Relaxed point defects in SrAl2O4 (P63)

Each is one defect in a periodic cell, named by the atoms that it adds and removes. Nearby atoms may have rearranged, and its site needn't be the most stable one. Unless it was free, the lattice is the bulk crystal's, which may come from another functional.

Mo in place of one Al atom (Al35MoO72Sr18, atomic moments summing to 0.9 μB), relaxed in r2SCAN:
126
Lattice="8.9048 0 -8.4006 -4.4524 7.7118 -8.4006 4.4524 7.7118 8.4006" pbc="T T T"
Sr 4.374 7.595 -12.609
Al 2.876 5.255 -10.898
Al 7.381 7.546 -10.897
O 6.007 8.639 -10.866
Al 2.967 10.398 -10.893
Al 7.319 12.994 -10.861
Al 7.605 2.605 -10.807
O 4.496 5.921 -10.75
Al -1.508 7.574 -10.837
O 2.919 8.65 -10.761
O 7.376 11.247 -10.592
O 6.086 3.457 -10.504
O -0.032 8.474 -10.504
O 4.508 11.093 -10.421
Al 6.009 10.224 -10.145
O 1.674 6.124 -9.968
Al 1.533 7.877 -9.987
Al 5.821 5.105 -9.946
O 7.241 6.124 -9.884
Sr 8.815 10.251 -8.542
Sr 4.41 7.681 -8.4
O 6.289 9.915 -8.439
O 5.208 4.962 -8.31
Sr 0.029 5.133 -8.28
O 1.698 8.408 -8.33
Sr 0.098 10.315 -8.348
Sr 4.462 12.751 -8.314
O 8.858 1.806 -6.83
Al 5.769 5.181 -6.669
Al 1.549 7.836 -6.689
Al 5.973 10.12 -6.727
O 7.408 14.313 -6.698
O 4.352 9.477 -6.561
O -2.92 6.801 -6.5
O 2.925 6.764 -6.531
O 5.957 6.916 -6.469
O 8.939 7.033 -6.489
O 2.743 11.938 -6.489
O 1.607 4.155 -6.368
O 7.381 4.49 -6.411
O 0.023 6.989 -6.448
O 5.993 11.838 -6.361
Mo 7.431 2.581 -5.899
Al 2.89 5.198 -5.76
Al -1.511 7.549 -5.777
Al 7.428 7.595 -5.8
O 1.588 9.324 -5.754
O 7.272 9.344 -5.847
Al 3.023 10.332 -5.814
Al 7.349 12.815 -5.814
O 4.482 4.475 -5.707
O -1.724 9.289 -5.689
O 8.935 12.083 -5.724
O 6.328 1.085 -5.323
Sr 0.033 5.09 -4.372
Sr 4.498 12.839 -4.378
Sr 8.827 5.049 -4.305
Sr 4.462 7.697 -4.223
O 3.598 10.574 -4.181
O 6.92 13.283 -4.173
O 7.028 3.287 -4.104
O 2.403 5.624 -4.132
O -1.504 6.946 -4.134
O 7.445 7.069 -4.128
Sr 4.535 2.587 -3.98
Sr 8.909 10.207 -4.034
Sr -0.014 10.253 -4.045
Al 2.898 5.282 -2.49
Al 7.388 7.566 -2.452
Al 3.13 10.316 -2.518
O 4.542 5.896 -2.42
O 2.899 8.583 -2.389
O 6.001 8.646 -2.387
O 1.541 0.923 -2.336
O 0.046 13.647 -2.33
O 2.896 3.546 -2.228
O 11.822 8.583 -2.214
O 1.619 11.162 -2.209
O 7.329 11.24 -2.173
O -0.037 8.432 -2.131
O 8.878 8.443 -2.092
O 6.069 3.433 -1.68
Al 1.643 2.502 -1.578
Al 1.538 7.869 -1.563
Al 6.033 10.197 -1.589
O 4.456 10.962 -1.569
Al 1.375 12.778 -1.58
O 0.059 3.262 -1.514
O 1.737 6.132 -1.485
O 7.235 6.122 -1.461
Al 10.414 7.854 -1.466
O 2.775 13.83 -1.463
Al 5.776 5.145 -1.448
O 10.628 6.111 -1.414
Sr 8.894 10.315 -0.089
Sr 0.036 15.279 -0.114
O 2.161 2.137 0.055
Sr 0.066 5.185 0.112
Sr 4.439 7.719 0.072
O 1.674 8.499 0.073
O 6.458 9.811 0.066
O 0.807 12.542 0.065
O 5.068 5.125 0.155
O 10.455 8.45 0.19
Al 1.626 2.444 1.676
Al 10.472 7.67 1.748
Al 1.553 7.882 1.713
Al 6.08 10.127 1.744
Al 1.331 12.773 1.72
Al 5.718 5.187 1.778
O 2.915 6.792 1.898
O 1.589 4.163 2.028
O 5.992 6.901 2.01
O 8.931 6.851 1.988
O 4.461 9.472 1.955
O 2.86 11.937 2.013
O 7.384 9.337 2.629
Al 2.842 5.224 2.67
Al 7.465 7.582 2.659
O 1.672 9.298 2.732
Al 3.094 10.313 2.659
O 4.436 4.485 2.756
Sr 4.435 7.741 4.215
O 2.345 5.61 4.307
O 7.436 7.018 4.313
O 3.612 10.527 4.319

Mo in place of one Al atom (Al35MoO72Sr18, charge +2, atomic moments summing to 0.9 μB), loosely relaxed in r2SCAN:
126
Lattice="8.9048 0 -8.4006 -4.4524 7.7118 -8.4006 4.4524 7.7118 8.4006" pbc="T T T"
Sr 4.57 7.43 -12.77
Al 2.839 5.228 -10.886
Al 7.357 7.573 -10.924
O 2.847 8.448 -10.881
Al 7.566 2.599 -10.847
O 5.945 8.646 -10.85
Mo 3.072 10.284 -10.81
O 4.456 5.901 -10.74
O 6.054 3.454 -10.554
O -0.057 8.393 -10.6
O 7.298 11.27 -10.581
Al 5.805 5.094 -9.974
Al 1.429 7.748 -9.965
Al 6.155 10.122 -9.961
O 1.634 6.034 -9.892
O 7.211 6.134 -9.942
O 4.474 10.771 -9.705
Sr -4.436 7.723 -8.396
O 1.739 8.484 -8.415
O 5.275 4.92 -8.31
Sr 8.879 5.172 -8.29
Sr 4.553 7.619 -8.338
O 6.574 9.692 -8.337
Sr -0.11 10.177 -8.182
Sr 4.46 12.976 -8.165
Al 1.622 7.875 -6.749
Al 6.056 10.146 -6.717
Al 5.784 5.104 -6.647
O 4.432 9.497 -6.586
O 2.971 6.788 -6.526
O 6.027 6.837 -6.474
O -2.853 6.881 -6.539
O 0.09 7.032 -6.527
O 6.08 11.891 -6.485
O 7.397 14.519 -6.489
O 1.581 4.184 -6.362
O 7.299 4.234 -6.372
O 8.942 7.028 -6.429
O 8.905 1.741 -6.307
O 2.893 12.002 -6.35
Al 2.885 5.209 -5.768
Al -1.419 7.61 -5.839
Al 7.415 7.638 -5.777
O -1.524 9.367 -5.824
O 1.636 9.377 -5.839
Al 3.108 10.338 -5.815
Al 7.309 12.92 -5.773
Al 7.525 2.624 -5.746
O 4.462 4.439 -5.712
O 7.256 9.374 -5.709
O 8.948 12.306 -5.607
O 6.14 1.601 -5.526
Sr 9.007 5.333 -4.481
Sr 0.018 5.099 -4.331
Sr 4.395 12.85 -4.312
O -1.516 7.026 -4.185
Sr 4.455 7.719 -4.183
O 3.635 10.513 -4.155
Sr 4.208 2.54 -4.071
O 8.131 3.059 -4.072
O 2.435 5.549 -4.112
O 7.388 7.072 -4.121
Sr 0.052 10.297 -4.055
O 6.798 13.268 -4.13
Sr 8.908 10.272 -4.036
Al 3.105 10.29 -2.505
Al 2.864 15.259 -2.487
O 1.53 0.965 -2.354
Al 2.832 5.279 -2.432
Al 11.775 5.307 -2.443
Al 7.376 7.543 -2.443
O 2.828 8.561 -2.42
O 5.951 3.505 -2.329
O 5.964 8.578 -2.295
O 11.8 8.578 -2.252
O 0.033 13.677 -2.265
O 4.434 5.982 -2.239
O 1.616 11.182 -2.179
O 7.31 11.206 -2.196
O 2.871 3.552 -2.085
O 8.852 8.434 -2.075
O -0.087 8.483 -2.15
O 7.264 6.009 -1.567
Al 1.467 7.846 -1.601
Al 6.021 10.176 -1.585
Al 1.559 2.514 -1.544
O -0.018 3.278 -1.521
Al 5.757 5.14 -1.525
O 1.569 6.103 -1.548
O 10.546 6.107 -1.477
Al 10.407 7.858 -1.482
O 4.422 10.887 -1.522
Al 1.367 12.809 -1.544
O 2.802 13.812 -1.503
Sr 8.869 10.309 -0.158
Sr 0.062 10.269 -0.097
Sr 4.398 7.834 -0.012
O 1.664 8.438 0.04
O 1.906 2.073 0.113
O 5.347 4.659 0.074
O 6.473 9.847 0.072
O 0.829 12.574 0.111
O 10.501 8.47 0.171
Sr 4.423 12.766 0.151
Al 5.814 5.093 1.703
O 6.058 6.827 1.716
Al 1.562 7.878 1.694
Al 6.009 10.161 1.721
Al 1.572 2.448 1.785
Al 10.464 7.892 1.826
Al 1.347 12.851 1.752
O 2.935 6.797 1.851
O 4.384 9.521 1.853
O 1.605 4.191 2.055
O 8.963 7.008 2.1
O 2.847 11.991 2.069
Al 2.918 5.236 2.63
Al 7.366 7.564 2.611
O 1.613 9.352 2.643
Al 3.059 10.338 2.64
O 4.488 4.471 2.666
O 7.192 9.302 2.676
O 2.479 5.652 4.283
O 7.203 6.975 4.258
Sr 4.424 7.747 4.25
O 3.612 10.504 4.291

Mo in place of one Al atom (Al35MoO72Sr18, charge +3), loosely relaxed in HSE06:
126
Lattice="8.9048 0 -8.4006 -4.4524 7.7118 -8.4006 4.4524 7.7118 8.4006" pbc="T T T"
Sr 4.608 7.358 -12.681
O 2.818 8.618 -11.051
Al 2.836 5.236 -10.952
O 4.474 5.86 -10.853
Al 7.357 7.561 -10.949
O 5.959 8.638 -10.905
Al 3.027 10.322 -10.902
Al 7.381 13.015 -10.857
Al 7.613 2.602 -10.776
Al -1.523 7.563 -10.795
O 7.319 11.268 -10.664
O 6.086 3.456 -10.551
O -0.034 8.47 -10.51
O 4.439 11.004 -10.185
Al 1.553 7.834 -10.073
Al 6.015 10.208 -10.139
Al 5.804 5.108 -10.017
O 1.659 6.095 -9.986
O 7.183 6.173 -9.875
Sr 8.784 10.267 -8.599
O 6.365 9.828 -8.469
Sr 0.11 10.222 -8.5
O 5.052 4.938 -8.432
Sr 4.514 7.76 -8.434
O 1.841 8.426 -8.433
Sr 8.955 5.397 -8.25
Sr 0.069 5.144 -8.214
Sr 4.324 12.706 -8.214
O 7.12 4.063 -6.835
Al 5.605 5.195 -6.837
Al 1.653 7.847 -6.764
Al 6.055 10.144 -6.771
O 6.178 6.799 -6.709
O 3.012 6.746 -6.551
O -2.844 6.834 -6.562
O 4.438 9.511 -6.576
O 7.401 14.507 -6.6
O 0.109 7.035 -6.484
O 6.091 11.881 -6.513
O 8.906 1.774 -6.441
O 1.625 4.17 -6.184
O 2.862 11.955 -6.092
O 8.981 6.9 -6.002
Mo 7.5 2.647 -5.871
O 7.345 9.341 -5.894
Al -1.427 7.526 -5.788
O 1.662 9.305 -5.797
Al 7.316 12.916 -5.822
O 6.16 1.536 -5.718
O 4.546 4.426 -5.711
Al 2.952 5.216 -5.718
Al 7.388 7.597 -5.741
Al 3.122 10.257 -5.711
O -1.665 9.256 -5.592
O 8.949 12.302 -5.628
O 7.863 3.208 -4.268
Sr 0.131 5.112 -4.268
O -1.56 6.864 -4.16
Sr 4.418 12.745 -4.218
O 6.799 13.293 -4.196
O 2.622 5.624 -4.057
O 7.029 7.123 -4.099
Sr 0.053 10.285 -4.093
O 3.678 10.283 -4.05
Sr 8.939 10.302 -4.124
Sr 4.398 7.721 -3.982
Sr 4.185 2.594 -3.915
Sr 9.017 5.533 -3.795
Al 2.881 5.303 -2.362
Al 7.276 7.626 -2.441
Al 3.113 10.277 -2.396
O 1.563 0.963 -2.259
O 6 3.484 -2.297
O 8.866 8.384 -2.275
O -0.062 8.468 -2.294
O 7.281 11.205 -2.273
O 11.833 8.572 -2.216
O 1.625 11.19 -2.233
O 0.075 13.677 -2.208
O 2.842 3.57 -2.063
O 5.901 8.635 -2.117
O 4.46 5.977 -2.016
O 2.875 8.587 -2.007
O 7.343 6.056 -1.65
O 1.519 6.091 -1.624
O 10.522 6.089 -1.554
Al 10.393 7.845 -1.553
Al 5.882 5.084 -1.545
Al 1.384 7.831 -1.519
Al 5.974 10.28 -1.536
O 4.418 11.06 -1.54
Al 1.415 12.769 -1.519
Al 1.571 2.521 -1.447
O 2.776 13.86 -1.378
O -0.022 3.233 -1.331
Sr 8.826 10.325 -0.334
Sr 0.172 15.243 -0.136
O 5.703 4.659 0.123
Sr 4.483 7.737 0.084
O 10.37 8.478 0.097
O 6.477 10.039 0.117
O 0.837 12.502 0.117
O 2.103 2.1 0.173
O 1.095 8.209 0.162
Al 10.382 7.682 1.618
O 2.832 6.722 1.718
Al 1.765 2.482 1.805
Al 5.812 5.034 1.818
Al 1.468 7.828 1.824
Al 6.076 10.169 1.802
Al 1.384 12.79 1.752
O 4.471 9.473 1.949
O 5.982 6.781 1.953
O 8.912 6.893 2.033
O 2.894 11.954 2.088
O 1.466 4.146 2.181
O 4.35 4.389 2.549
Al 2.814 5.235 2.632
Al 7.39 7.513 2.692
O 1.736 9.296 2.734
O 7.284 9.262 2.698
Al 3.149 10.327 2.712
O 2.536 5.744 4.29
Sr 4.462 7.768 4.279
O 7.357 6.981 4.36
O 3.71 10.532 4.373

Mo in place of one Al atom (Al35MoO72Sr18, charge +2, atomic moments summing to 0.9 μB), relaxed in HSE06:
126
Lattice="8.9048 0 -8.4006 -4.4524 7.7118 -8.4006 4.4524 7.7118 8.4006" pbc="T T T"
Sr 4.571 7.43 -12.688
Al 2.845 5.242 -10.955
O 2.846 8.616 -10.987
O 4.485 5.86 -10.894
Al 7.353 7.564 -10.943
O 5.968 8.653 -10.903
Al 3.064 10.336 -10.946
Al 7.366 13.009 -10.855
Al 7.605 2.604 -10.782
Al -1.527 7.562 -10.807
O 7.318 11.266 -10.631
O 6.088 3.466 -10.521
O -0.032 8.457 -10.53
Al 1.554 7.84 -10.058
Al 6.011 10.207 -10.104
O 4.436 10.992 -10.105
Al 5.793 5.127 -10.012
O 1.674 6.1 -9.977
O 7.188 6.175 -9.873
Sr 8.797 10.267 -8.601
Sr 0.094 10.234 -8.536
O 5.014 5.005 -8.436
Sr 4.485 7.759 -8.419
O 1.783 8.424 -8.407
O 6.393 9.795 -8.446
Sr 0.067 5.152 -8.215
Sr 8.943 5.347 -8.244
Sr 4.355 12.753 -8.21
O 7.084 4.116 -6.873
Al 5.617 5.199 -6.833
Al 6.058 10.139 -6.76
O 6.128 6.832 -6.675
Al 1.632 7.853 -6.74
O -2.827 6.825 -6.571
O 4.438 9.513 -6.564
O 7.386 14.507 -6.603
O 2.995 6.762 -6.55
O 6.088 11.877 -6.515
O 0.116 7 -6.449
O 9.007 1.655 -6.33
O 1.605 4.178 -6.189
O 2.86 11.958 -6.109
O 8.964 6.898 -6.016
Mo 7.577 2.672 -5.911
O 7.338 9.345 -5.858
Al -1.422 7.523 -5.785
O 1.67 9.303 -5.764
Al 7.309 12.923 -5.827
O 6.138 1.553 -5.697
O 4.515 4.449 -5.725
Al 2.932 5.23 -5.724
Al 7.375 7.597 -5.731
Al 3.124 10.265 -5.705
O -1.587 9.262 -5.643
O 8.938 12.29 -5.645
Sr 0.117 5.117 -4.277
O 7.951 3.211 -4.223
O -1.566 6.876 -4.156
Sr 4.416 12.759 -4.232
O 6.789 13.285 -4.196
O 2.592 5.659 -4.067
O 7.029 7.119 -4.087
Sr 0.049 10.287 -4.087
Sr 8.938 10.313 -4.108
Sr 4.309 2.574 -3.981
Sr 4.402 7.715 -4
O 3.686 10.303 -4.044
Sr 8.986 5.49 -3.815
Al 2.883 5.288 -2.388
Al 7.278 7.628 -2.432
Al 3.123 10.279 -2.389
O 1.546 0.941 -2.269
O 6.018 3.476 -2.276
O 8.858 8.4 -2.269
O -0.053 8.455 -2.291
O 7.289 11.212 -2.26
O 11.817 8.574 -2.24
O 1.632 11.192 -2.225
O 0.062 13.675 -2.215
O 2.85 3.55 -2.121
O 4.466 5.965 -2.052
O 5.901 8.635 -2.106
O 2.878 8.585 -2.013
O 1.543 6.077 -1.602
O 7.338 6.062 -1.634
O 10.508 6.091 -1.567
Al 10.384 7.848 -1.555
Al 1.582 2.509 -1.48
Al 5.883 5.078 -1.548
Al 1.393 7.817 -1.517
Al 5.992 10.278 -1.52
O 4.427 11.047 -1.516
Al 1.407 12.779 -1.523
O -0.011 3.224 -1.358
O 2.782 13.853 -1.393
Sr 8.859 10.349 -0.281
Sr 0.145 15.269 -0.094
O 2.104 2.096 0.143
O 5.647 4.689 0.123
Sr 4.478 7.719 0.079
O 10.38 8.47 0.089
O 6.502 10.038 0.132
O 0.831 12.51 0.112
O 1.118 8.216 0.162
O 2.833 6.719 1.737
Al 10.397 7.765 1.668
Al 1.377 12.79 1.749
Al 1.749 2.435 1.792
Al 5.81 5.045 1.816
Al 1.461 7.818 1.825
Al 6.069 10.174 1.809
O 5.99 6.791 1.94
O 4.462 9.474 1.939
O 8.923 6.925 2.041
O 1.482 4.122 2.135
O 2.881 11.943 2.074
O 4.365 4.406 2.578
Al 2.807 5.214 2.628
Al 7.393 7.524 2.69
O 1.726 9.288 2.736
O 7.262 9.271 2.723
Al 3.138 10.321 2.703
O 2.512 5.703 4.287
Sr 4.459 7.753 4.279
O 7.339 6.968 4.351
O 3.686 10.542 4.364

Mo in place of one Al atom (Al35MoO72Sr18, charge +1, atomic moments summing to 1.8 μB), relaxed in HSE06:
126
Lattice="8.9048 0 -8.4006 -4.4524 7.7118 -8.4006 4.4524 7.7118 8.4006" pbc="T T T"
Sr 4.484 7.595 -12.589
Al 3.081 10.323 -10.957
Al 2.853 5.255 -10.899
Al -1.51 7.559 -10.851
Al 7.382 7.563 -10.889
O 6.009 8.662 -10.857
Al 7.597 2.631 -10.809
O 4.487 5.899 -10.821
O 2.903 8.592 -10.794
O 7.336 11.287 -10.563
O 6.085 3.481 -10.497
O -0.03 8.455 -10.504
Al 6.024 10.219 -10.068
O 4.465 11.013 -10.14
Al 5.801 5.135 -9.965
Al 1.538 7.85 -9.976
O 1.688 6.11 -9.914
O 7.214 6.159 -9.852
Sr 4.419 7.74 -8.38
O 6.392 9.826 -8.4
O 5.123 5.01 -8.349
Sr 0.016 5.132 -8.287
O 1.703 8.439 -8.328
Sr 4.421 12.768 -8.315
Al 5.688 5.211 -6.72
Al 1.566 7.838 -6.686
Al 6.016 10.149 -6.723
O 7.231 4.336 -6.552
O 7.362 14.444 -6.58
O 8.97 1.657 -6.537
O -2.876 6.814 -6.506
O 2.942 6.756 -6.52
O 4.397 9.502 -6.544
O 1.599 4.153 -6.405
O 5.98 6.902 -6.444
O 0.051 6.969 -6.437
O 8.925 6.991 -6.446
O 2.775 11.933 -6.413
O 6.025 11.882 -6.43
Mo 7.385 2.503 -6.059
Al 2.887 5.177 -5.777
Al -1.47 7.547 -5.761
Al 7.428 7.631 -5.779
O 7.288 9.373 -5.805
Al 3.05 10.311 -5.783
Al 7.325 12.879 -5.792
O 4.48 4.419 -5.734
O -1.631 9.285 -5.654
O 1.641 9.282 -5.699
O 8.922 12.173 -5.689
O 6.029 1.335 -5.463
Sr 0.032 5.102 -4.437
Sr 8.887 5.151 -4.379
Sr 4.449 12.817 -4.436
O 7.907 2.928 -4.257
Sr 4.439 7.741 -4.178
O 6.83 13.266 -4.154
O 2.41 5.524 -4.132
O -1.519 6.934 -4.118
O 7.473 7.102 -4.115
O 3.616 10.552 -4.144
Sr 4.337 2.557 -3.978
Sr 0.013 10.278 -4.039
Sr 8.907 10.256 -4.038
Al 2.874 5.281 -2.47
Al 3.123 10.324 -2.486
Al 11.764 5.321 -2.422
O 4.497 5.934 -2.375
Al 7.404 7.581 -2.437
O 6.003 8.64 -2.376
O 1.565 0.942 -2.337
O 2.897 8.593 -2.342
O 0.046 13.667 -2.322
O -0.039 8.453 -2.153
O 11.826 8.608 -2.245
O 1.613 11.175 -2.183
O 7.316 11.235 -2.163
O 2.877 3.55 -2.134
O 6.048 3.457 -2.148
O 8.88 8.46 -2.005
Al 5.806 5.112 -1.572
Al 1.517 7.88 -1.557
Al 6.011 10.193 -1.586
Al 1.365 12.796 -1.567
Al 1.606 2.494 -1.526
O 1.695 6.14 -1.505
O 7.254 6.09 -1.533
O 4.445 10.961 -1.537
O 2.77 13.833 -1.467
O 0.023 3.237 -1.44
Al 10.452 7.923 -1.424
O 10.667 6.183 -1.335
Sr 4.519 2.571 -0.154
Sr -0.064 10.282 -0.169
Sr 8.82 10.362 -0.178
Sr 0.063 15.265 -0.049
O 2.121 2.116 0.106
O 5.227 4.933 0.076
Sr 0.061 5.224 0.087
Sr 4.432 7.693 0.06
O 1.61 8.483 0.09
O 6.443 9.789 0.063
O 0.783 12.592 0.081
O 10.592 8.642 0.224
Al 5.726 5.114 1.745
Al 10.393 7.739 1.721
Al 1.533 7.869 1.728
Al 6.028 10.124 1.725
Al 1.333 12.791 1.734
Al 1.686 2.426 1.754
O 2.878 6.749 1.854
O 8.869 6.919 1.89
O 4.419 9.461 1.938
O 5.954 6.84 1.964
O 2.836 11.919 2.008
O 1.54 4.141 2.101
Al 7.394 7.571 2.627
O 4.41 4.459 2.706
Al 2.834 5.215 2.682
O 7.268 9.315 2.663
Al 3.075 10.305 2.671
O 1.668 9.271 2.767
Sr 4.425 7.758 4.245
O 2.357 5.634 4.327
O 7.436 7.022 4.29
O 3.621 10.563 4.323

Mo in place of one Al atom (Al35MoO72Sr18, atomic moments summing to 0.9 μB), relaxed in HSE06:
126
Lattice="8.9048 0 -8.4006 -4.4524 7.7118 -8.4006 4.4524 7.7118 8.4006" pbc="T T T"
Sr 4.37 7.598 -12.584
Al 2.872 5.252 -10.895
Al 7.384 7.546 -10.896
O 6.01 8.64 -10.863
Al 2.968 10.404 -10.898
Al 7.311 12.993 -10.861
Al 7.607 2.611 -10.808
Al -1.502 7.571 -10.838
O 2.912 8.655 -10.765
O 4.492 5.917 -10.75
O 7.373 11.247 -10.597
O 6.092 3.463 -10.502
O -0.028 8.474 -10.507
O 4.51 11.088 -10.413
Al 6.011 10.223 -10.141
O 1.68 6.13 -9.962
Al 1.535 7.88 -9.982
Al 5.819 5.109 -9.941
O 7.232 6.134 -9.873
Sr 4.408 7.678 -8.367
O 6.304 9.915 -8.437
Sr 0.097 10.316 -8.38
O 5.206 4.953 -8.306
Sr 0.026 5.132 -8.292
O 1.696 8.417 -8.326
Sr 4.459 12.762 -8.32
O 8.869 1.793 -6.811
Al 5.772 5.169 -6.667
Al 1.542 7.839 -6.688
Al 5.983 10.127 -6.727
O 7.402 14.32 -6.691
O 4.362 9.486 -6.552
O -2.918 6.796 -6.498
O 2.915 6.765 -6.526
O 5.962 6.903 -6.455
O 0.015 6.99 -6.461
O 8.933 7.031 -6.494
O 2.739 11.933 -6.496
O 1.613 4.154 -6.381
O 7.38 4.466 -6.425
O 6.001 11.844 -6.369
Mo 7.44 2.573 -5.908
Al 2.889 5.197 -5.759
Al -1.513 7.548 -5.773
Al 7.429 7.597 -5.795
O 7.274 9.343 -5.843
Al 3.023 10.332 -5.812
Al 7.354 12.82 -5.812
O 4.482 4.479 -5.7
O -1.726 9.286 -5.682
O 1.591 9.321 -5.748
O 8.938 12.087 -5.72
O 6.32 1.107 -5.34
Sr 0.03 5.092 -4.414
Sr 4.502 12.836 -4.411
Sr 8.824 5.043 -4.326
Sr 4.457 7.695 -4.2
O 3.589 10.593 -4.178
O 6.917 13.278 -4.171
O 7.045 3.273 -4.118
O 2.387 5.609 -4.133
O -1.489 6.943 -4.131
O 7.463 7.064 -4.125
Sr 4.536 2.589 -3.989
Sr 8.914 10.21 -4.04
Sr -0.013 10.257 -4.047
Al 2.886 5.277 -2.491
Al 7.393 7.567 -2.452
Al 3.128 10.324 -2.516
O 4.529 5.892 -2.423
O 2.892 8.592 -2.39
O 6.007 8.645 -2.391
O 1.548 0.921 -2.343
O 0.038 13.647 -2.333
O 2.894 3.541 -2.232
O 11.822 8.587 -2.225
O 1.617 11.17 -2.207
O 7.327 11.238 -2.175
O -0.036 8.431 -2.131
O 8.882 8.443 -2.089
O 6.07 3.446 -1.693
Al 1.646 2.496 -1.577
Al 1.539 7.869 -1.56
Al 6.034 10.192 -1.587
O 4.458 10.955 -1.564
Al 1.369 12.786 -1.579
O 0.061 3.249 -1.505
Al 5.77 5.155 -1.45
O 1.736 6.133 -1.479
O 7.229 6.13 -1.458
Al 10.42 7.857 -1.468
O 2.766 13.837 -1.455
O 10.633 6.116 -1.406
Sr -0.084 10.255 -0.174
Sr 8.9 10.311 -0.112
Sr 0.03 15.273 -0.095
O 2.17 2.13 0.054
Sr 0.062 5.183 0.108
Sr 4.435 7.715 0.102
O 1.668 8.502 0.077
O 6.468 9.807 0.065
O 0.797 12.545 0.065
O 5.066 5.127 0.156
O 10.468 8.461 0.186
Al 1.632 2.439 1.674
Al 10.469 7.681 1.744
Al 1.546 7.882 1.715
Al 6.086 10.126 1.741
Al 1.331 12.768 1.717
Al 5.715 5.183 1.78
O 2.903 6.788 1.899
O 1.592 4.156 2.026
O 5.992 6.895 2.022
O 8.93 6.861 1.98
O 4.468 9.473 1.961
O 2.858 11.926 1.998
O 7.382 9.333 2.634
Al 2.835 5.223 2.675
Al 7.463 7.581 2.664
O 1.679 9.29 2.742
Al 3.096 10.309 2.66
O 4.432 4.494 2.763
Sr 4.437 7.742 4.235
O 2.327 5.599 4.311
O 7.452 7.009 4.316
O 3.609 10.544 4.319

Mo in place of one Al atom (Al35MoO72Sr18, charge -1, atomic moments summing to 1.8 μB), relaxed in HSE06:
126
Lattice="8.9048 0 -8.4006 -4.4524 7.7118 -8.4006 4.4524 7.7118 8.4006" pbc="T T T"
O 4.829 9.056 -14.483
Sr 4.489 7.742 -12.356
Al 7.354 7.573 -10.872
Al 3.185 10.316 -10.889
Al 7.34 12.942 -10.948
Al 7.529 2.532 -10.839
Al 2.859 5.328 -10.832
O 7.289 11.192 -10.786
O 6.051 3.48 -10.72
O -0.082 8.41 -10.704
O 2.857 8.602 -10.602
O 4.466 5.942 -10.476
O 5.996 8.609 -10.466
O 7.335 6.033 -10.045
Al 1.415 7.839 -9.957
Al 6.008 10.294 -9.95
Al 5.881 5.061 -9.943
O 1.583 6.093 -9.898
O 4.385 10.922 -9.755
Sr 4.419 7.82 -8.394
O 5.59 4.662 -8.276
Sr -4.304 7.764 -8.343
O 1.333 8.389 -8.29
O 6.6 10.194 -8.311
Sr -0.056 5.171 -8.153
Sr 8.803 5.008 -8.147
O -2.609 6.757 -6.812
O 6 6.879 -6.691
Al 6.103 10.287 -6.651
O 7.267 14.602 -6.686
Al 5.752 5.125 -6.601
O 2.916 6.818 -6.577
Al 1.525 7.886 -6.622
O 4.501 9.564 -6.572
O 5.858 1.916 -6.523
O 8.924 6.955 -6.366
O 1.509 4.198 -6.3
O 2.911 12.009 -6.291
O 0.143 6.91 -6.154
O 6.046 11.989 -6.189
O -1.317 9.336 -6.003
O 7.192 4.404 -5.944
Mo 7.645 2.431 -5.837
Al -1.445 7.589 -5.818
Al 7.355 7.58 -5.83
O 7.287 9.334 -5.778
O 4.36 4.595 -5.68
Al 2.766 5.287 -5.737
O 1.794 9.332 -5.673
Al 3.203 10.369 -5.735
O 8.923 12.408 -5.677
Al 7.321 13.116 -5.738
Sr 8.911 5.171 -4.292
Sr 4.542 2.601 -4.196
Sr -0.11 5.092 -4.191
O 7.082 7.005 -4.197
O -1.794 7.138 -4.156
Sr 4.451 7.691 -4.173
Sr 0.079 10.274 -4.152
Sr 8.879 10.344 -4.16
Sr 4.483 12.934 -4.227
O 2.318 5.673 -4.083
O 3.797 10.531 -4.089
O 6.957 13.553 -4.075
O 8.528 2.761 -3.998
Al 7.314 7.577 -2.564
Al 2.849 5.256 -2.466
O 8.878 8.394 -2.511
Al 3.17 10.289 -2.474
Al 2.833 15.278 -2.47
O 6.121 3.492 -2.387
O 4.473 5.909 -2.293
O -0.006 8.389 -2.281
O 2.89 8.556 -2.326
O 1.653 11.189 -2.312
O 7.26 11.286 -2.289
O 1.459 0.917 -2.199
O 2.864 3.505 -2.231
O 5.968 8.658 -2.246
O 0.01 13.609 -2.149
O 11.714 8.577 -1.935
O 10.427 5.937 -1.744
Al 1.517 2.562 -1.602
O -0.043 3.344 -1.648
Al 5.866 5.061 -1.641
O 7.269 6.108 -1.604
Al 10.233 7.667 -1.649
Al 1.5 7.771 -1.591
Al 1.425 12.766 -1.551
Al 6.04 10.262 -1.536
O 2.813 13.826 -1.491
O 1.665 6.038 -1.439
O 4.416 10.921 -1.412
Sr 0.027 10.236 -0.332
Sr 9.005 10.203 -0.221
Sr 4.321 2.58 -0.131
O 5.432 4.719 0.025
Sr 4.467 7.728 -0.037
O 9.683 7.829 -0.011
O 1.515 8.408 0.034
O 1.857 2.282 0.087
O 6.611 9.988 0.1
O 1.032 12.344 0.099
Sr 8.894 5.259 0.152
Al 10.254 7.867 1.627
Al 5.857 5.094 1.68
O 2.909 6.763 1.722
O 6.112 6.833 1.704
Al 1.51 7.829 1.677
Al 6.041 10.189 1.74
Al 1.408 12.781 1.741
Al 1.672 2.426 1.822
O 4.416 9.509 1.759
O 1.635 4.152 2.166
O 2.85 11.922 2.266
O 8.963 7.06 2.48
O 4.511 4.511 2.632
Al 2.929 5.26 2.599
Al 7.311 7.584 2.729
O 1.647 9.27 2.663
Al 3.106 10.228 2.656
O 7.133 9.321 2.8
O 2.583 5.788 4.226
O 6.98 6.931 4.327
Sr 4.43 7.688 4.348
O 3.671 10.228 4.316
